Relaxed surfaces of Ta3Tc (P4/nmm)

Miller indices refer to the conventional cell with roughly a = 3.2 Å, c = 13.2 Å. A slab's termination, or an adsorbate's site, needn't be the most stable one. Unless it was free, the lattice is the bulk crystal's, which may come from another functional.

A (110) slab (30 Ta and 10 Tc atoms), relaxed in r2SCAN:
40
Lattice="4.5273 0 0 0 13.2278 0 0 0 23.9545" pbc="T T F"
Ta 0 5.804 7.427
Ta 2.264 7.423 7.427
Ta 2.264 0.943 7.542
Ta 2.264 4.01 7.509
Ta 0 9.218 7.509
Ta 0 12.285 7.542
Tc 0 2.446 7.584
Tc 2.264 10.782 7.584
Ta 0 0.888 9.723
Tc 2.264 2.449 9.711
Ta 0 4.052 9.698
Ta 2.264 5.787 9.688
Ta 0 7.441 9.688
Ta 2.264 9.176 9.698
Tc 0 10.779 9.711
Ta 2.264 12.34 9.723
Ta 2.264 0.903 11.977
Tc 0 2.452 11.977
Ta 2.264 4.056 11.977
Ta 0 5.787 11.977
Ta 2.264 7.441 11.977
Ta 0 9.172 11.977
Tc 2.264 10.776 11.977
Ta 0 12.325 11.977
Ta 0 0.888 14.231
Tc 2.264 2.449 14.243
Tc 0 10.779 14.243
Ta 2.264 12.34 14.231
Ta 0 4.052 14.256
Ta 2.264 5.787 14.267
Ta 0 7.441 14.267
Ta 2.264 9.176 14.256
Ta 2.264 0.943 16.412
Tc 0 2.446 16.371
Ta 2.264 4.01 16.446
Ta 0 9.218 16.446
Tc 2.264 10.782 16.371
Ta 0 12.285 16.412
Ta 0 5.804 16.527
Ta 2.264 7.423 16.527

A (104) slab (30 Ta and 10 Tc atoms), relaxed in r2SCAN:
40
Lattice="3.2013 0 0 0 18.4104 0 0 0 24.2611" pbc="T T F"
Ta 0.8 2.339 7.546
Ta 2.401 4.788 7.498
Ta 0.8 7.13 7.496
Ta 2.401 9.498 7.645
Ta 2.401 13.877 7.586
Tc 2.401 0.129 7.718
Tc 0.8 11.72 7.73
Ta 0.8 16.299 7.681
Ta 0.8 0.13 9.806
Ta 2.401 2.529 9.804
Ta 0.8 4.841 9.767
Ta 2.401 7.196 9.834
Tc 0.8 9.44 9.842
Ta 2.401 11.682 9.829
Ta 0.8 14.066 9.918
Tc 2.401 16.268 9.85
Ta 0.8 2.589 12.106
Ta 2.401 4.954 12.134
Tc 0.8 7.197 12.105
Ta 2.401 9.418 12.066
Ta 0.8 16.281 12.128
Ta 2.401 0.236 12.155
Ta 0.8 11.817 12.195
Tc 2.401 14.038 12.156
Ta 2.401 7.169 14.343
Tc 0.8 4.967 14.411
Ta 0.8 9.553 14.432
Tc 2.401 11.795 14.419
Ta 0.8 14.039 14.427
Ta 0.8 0.296 14.457
Ta 2.401 2.694 14.455
Ta 2.401 16.394 14.494
Tc 0.8 2.696 16.543
Tc 2.401 9.515 16.531
Ta 2.401 4.936 16.581
Ta 0.8 11.736 16.616
Ta 2.401 0.486 16.715
Ta 0.8 7.358 16.676
Ta 2.401 14.105 16.766
Ta 0.8 16.447 16.764

A (103) slab (24 Ta and 8 Tc atoms), relaxed in r2SCAN:
32
Lattice="3.2013 0 0 0 16.3465 0 0 0 24.9596" pbc="T T F"
Ta 2.401 3.128 7.511
Ta 0.8 0.869 7.811
Tc 2.401 15.066 8.31
Ta 0.8 12.869 8.583
Ta 2.401 10.482 8.808
Tc 0.8 8.362 9.236
Ta 2.401 6.159 9.383
Ta 0.8 3.754 9.604
Ta 2.401 1.441 10.031
Ta 0.8 15.39 10.377
Tc 2.401 13.148 10.747
Ta 0.8 10.981 11.104
Ta 2.401 8.597 11.318
Tc 0.8 6.388 11.622
Ta 2.401 4.166 11.958
Ta 0.8 1.817 12.292
Ta 2.401 15.83 12.668
Ta 0.8 13.48 13.002
Tc 2.401 11.259 13.338
Ta 0.8 9.049 13.642
Ta 2.401 6.665 13.855
Tc 0.8 4.499 14.213
Ta 2.401 2.257 14.583
Ta 0.8 16.206 14.929
Ta 2.401 13.892 15.355
Ta 0.8 11.487 15.577
Tc 2.401 9.285 15.724
Ta 0.8 7.164 16.152
Ta 2.401 4.777 16.376
Tc 0.8 2.581 16.649
Ta 2.401 0.431 17.148
Ta 0.8 14.519 17.449

A (001) slab (6 Ta and 2 Tc atoms), relaxed in r2SCAN with the first 4 atoms held:
8
Lattice="3.2013 0 0 0 3.2013 0 0 0 26.377" pbc="T T F"
Ta 0.8 0.8 10.891
Tc 2.401 2.401 12.476
Ta 0.8 0.8 14.018
Ta 2.401 2.401 15.8
Ta 0.8 0.8 7.594
Ta 2.401 2.401 9.157
Tc 0.8 0.8 17.393
Ta 2.401 2.401 18.831

A (111) slab (30 Ta and 10 Tc atoms), relaxed in r2SCAN:
40
Lattice="4.5273 0 0 2.2636 13.4201 0 0 0 25.7554" pbc="T T F"
Ta 4.527 0.87 7.696
Tc 2.264 2.327 7.914
Ta 4.527 3.843 8.062
Ta 2.264 5.601 8.249
Ta 4.527 7.137 8.505
Ta 2.264 8.895 8.91
Tc 4.527 10.408 9.213
Ta 2.264 11.933 9.429
Ta 2.264 0.285 9.606
Tc 4.527 1.86 9.977
Ta 2.264 3.432 10.234
Ta 4.527 5.139 10.506
Ta 2.264 6.775 10.765
Ta 4.527 8.486 11.048
Tc 2.264 10.056 11.337
Ta 4.527 11.59 11.6
Ta 2.264 13.353 11.919
Tc 2.264 1.456 12.186
Ta 4.527 3.044 12.477
Ta 2.264 4.754 12.753
Ta 4.527 6.376 13.002
Ta 2.264 8.085 13.278
Tc 4.527 9.673 13.569
Ta 2.264 11.196 13.836
Ta 4.527 12.959 14.155
Tc 4.527 1.073 14.419
Ta 2.264 2.644 14.707
Ta 4.527 4.354 14.991
Ta 2.264 5.99 15.249
Ta 4.527 7.697 15.521
Tc 2.264 9.269 15.778
Ta 4.527 10.844 16.149
Ta 2.264 12.617 16.327
Tc 2.264 0.721 16.542
Ta 4.527 2.234 16.845
Ta 2.264 3.993 17.25
Ta 4.527 5.528 17.506
Ta 2.264 7.286 17.693
Tc 4.527 8.802 17.842
Ta 2.264 10.259 18.06

A (118) slab (48 Ta and 16 Tc atoms), relaxed in r2SCAN:
64
Lattice="4.5273 0 0 0 22.4257 0 0 0 24.4331" pbc="T T F"
Ta 0 4.176 7.532
Ta 0 1.284 7.572
Ta 0 7.091 7.587
Ta 0 15.395 7.675
Ta 0 9.974 7.816
Tc 0 12.8 7.827
Tc 0 21.086 7.804
Ta 0 18.256 7.859
Ta 2.264 2.546 8.711
Ta 2.264 5.457 8.716
Ta 2.264 22.028 8.807
Ta 2.264 8.277 8.892
Ta 2.264 13.693 8.873
Tc 2.264 10.952 8.96
Ta 2.264 16.565 8.969
Tc 2.264 19.249 8.967
Ta 0 3.512 10.119
Ta 0 0.694 10.178
Ta 0 6.367 10.22
Tc 0 9.138 10.213
Ta 0 11.896 10.198
Ta 0 20.24 10.184
Ta 0 14.744 10.344
Tc 0 17.452 10.269
Ta 2.264 1.679 11.503
Ta 2.264 4.557 11.518
Tc 2.264 7.295 11.509
Ta 2.264 10.042 11.496
Ta 2.264 12.912 11.645
Tc 2.264 15.629 11.607
Ta 2.264 18.375 11.564
Ta 2.264 21.236 11.588
Tc 0 5.459 12.826
Ta 0 8.177 12.788
Ta 0 22.278 12.845
Ta 0 2.714 12.869
Ta 0 11.047 12.937
Tc 0 13.793 12.924
Ta 0 16.532 12.915
Ta 0 19.41 12.93
Ta 2.264 6.344 14.089
Ta 2.264 0.849 14.249
Tc 2.264 3.637 14.165
Ta 2.264 9.193 14.235
Tc 2.264 11.951 14.221
Ta 2.264 14.721 14.213
Ta 2.264 17.576 14.314
Ta 2.264 20.395 14.255
Tc 0 1.839 15.466
Ta 0 4.524 15.464
Tc 0 10.137 15.473
Ta 0 12.812 15.541
Ta 0 7.395 15.56
Ta 0 21.486 15.626
Ta 0 15.631 15.717
Ta 0 18.542 15.722
Tc 2.264 0.003 16.629
Ta 2.264 2.833 16.574
Tc 2.264 8.289 16.606
Ta 2.264 11.114 16.617
Ta 2.264 5.694 16.758
Ta 2.264 13.998 16.846
Ta 2.264 16.912 16.901
Ta 2.264 19.804 16.861
